Relaxed structures from a DFT study of the gas-phase addition MoO2I2 + H2 → MoH(O)(OH)I2

They can include metastable forms and fragments. Learned potentials proposed many of the starting structures.

A free molecule (2 H, 2 I, 1 Mo and 2 O atoms, singlet), relaxed in ωB97X-D3(BJ):
7
pbc="F F F"
Mo -0.106 0.378 -0.124
H -1.593 -0.351 -0.07
I -0.513 -1.04 -2.284
I -1.012 0.312 2.33
O 1.629 -0.179 0.23
H 1.925 -1.052 0.522
O -0.33 1.933 -0.604
